Relaxed structures from a DFT study of gaseous SiH3(CH2SiMe3); name: (trimethylsilylmethyl)silane

They can include metastable forms and fragments. An ion may have rearranged or come apart. Learned potentials proposed many of the starting structures.

The neutral form of SiH3(CH2SiMe3) (4 C, 14 H and 2 Si atoms, singlet), relaxed in ωB97X-D3(BJ):
20
pbc="F F F"
Si 1.539 1.723 -1.171
H 2.375 2.001 -2.372
H 0.453 2.74 -1.131
H 2.393 1.92 0.032
C 0.545 -0.132 1.843
Si -0.323 -0.422 0.209
C -0.819 -2.225 0.077
C -1.852 0.655 0.107
C 0.837 -0.001 -1.207
H 0.803 0.93 1.982
H -0.098 -0.436 2.685
H 1.479 -0.714 1.906
H 0.062 -2.884 0.137
H -1.508 -2.508 0.889
H -1.326 -2.427 -0.881
H -1.602 1.722 0.213
H -2.566 0.395 0.905
H -2.365 0.524 -0.86
H 1.676 -0.718 -1.204
H 0.296 -0.143 -2.158

The cation of SiH3(CH2SiMe3) (4 C, 14 H and 2 Si atoms, charge +1, doublet), relaxed in ωB97X-D3(BJ):
20
pbc="F F F"
Si 1.584 1.549 -0.923
H 2.032 1.908 -2.294
H 0.584 2.491 -0.388
H 2.689 1.29 0.017
C 0.533 0.081 1.84
Si -0.405 -0.295 0.298
C -0.618 -2.134 -0.013
C -1.93 0.699 0.022
C 0.758 -0.142 -1.36
H 0.688 1.158 2.002
H -0.072 -0.285 2.688
H 1.503 -0.435 1.879
H 0.31 -2.703 0.125
H -1.331 -2.414 0.79
H -1.076 -2.366 -0.983
H -1.761 1.778 0.144
H -2.674 0.398 0.78
H -2.373 0.514 -0.968
H 1.505 -0.941 -1.454
H 0.054 -0.153 -2.203

The neutral form of SiH2(CH2SiMe3) (4 C, 13 H and 2 Si atoms, doublet), relaxed in ωB97X-D3(BJ):
19
pbc="F F F"
Si -1.357 -0.391 -2.383
H -2.604 -0.63 -1.598
H -1.326 1.041 -2.803
C 1.939 -0.37 1.033
Si 0.257 -0.027 0.282
C -1.077 -0.744 1.383
C 0.014 1.822 0.11
C 0.17 -0.842 -1.413
H 2.746 0.048 0.409
H 2.116 -1.453 1.132
H 2.023 0.079 2.037
H -2.082 -0.546 0.979
H -1.024 -0.306 2.392
H -0.962 -1.836 1.484
H 0.146 2.322 1.083
H -0.995 2.064 -0.26
H 0.742 2.256 -0.594
H 0.214 -1.936 -1.275
H 1.058 -0.55 -1.998

The cation of SiH2(CH2SiMe3) (4 C, 13 H and 2 Si atoms, charge +1, singlet), relaxed in ωB97X-D3(BJ):
19
pbc="F F F"
Si -0.948 0.577 -1.779
H -2.393 0.312 -1.604
H -0.598 0.906 -3.175
C 2.005 -0.226 1.019
Si 0.354 -0.786 0.473
C -0.931 -1.129 1.728
C -0.376 1.897 -0.573
C -0.017 -1.036 -1.27
H 2.612 0.158 0.187
H 2.537 -1.094 1.455
H 1.929 0.534 1.812
H -1.944 -1.051 1.305
H -0.838 -0.473 2.607
H -0.8 -2.17 2.08
H -0.57 1.63 0.487
H -0.931 2.835 -0.73
H 0.695 2.127 -0.687
H -0.684 -1.891 -1.458
H 0.898 -1.121 -1.877

The anion of SiH2(CH2SiMe3) (4 C, 13 H and 2 Si atoms, charge -1, singlet), relaxed in ωB97X-D3(BJ):
19
pbc="F F F"
Si -1.466 -0.471 -2.515
H -2.424 -0.128 -1.353
H -1.105 1.003 -2.787
C 1.908 -0.329 1.039
Si 0.22 -0.073 0.198
C -1.051 -0.795 1.388
C -0.031 1.789 0.105
C 0.139 -0.897 -1.448
H 2.717 0.106 0.429
H 2.123 -1.405 1.161
H 1.946 0.141 2.038
H -2.063 -0.682 0.969
H -1.014 -0.291 2.369
H -0.865 -1.871 1.548
H 0.071 2.256 1.1
H -1.028 2.01 -0.303
H 0.711 2.245 -0.572
H 0.197 -1.992 -1.309
H 1.015 -0.615 -2.059
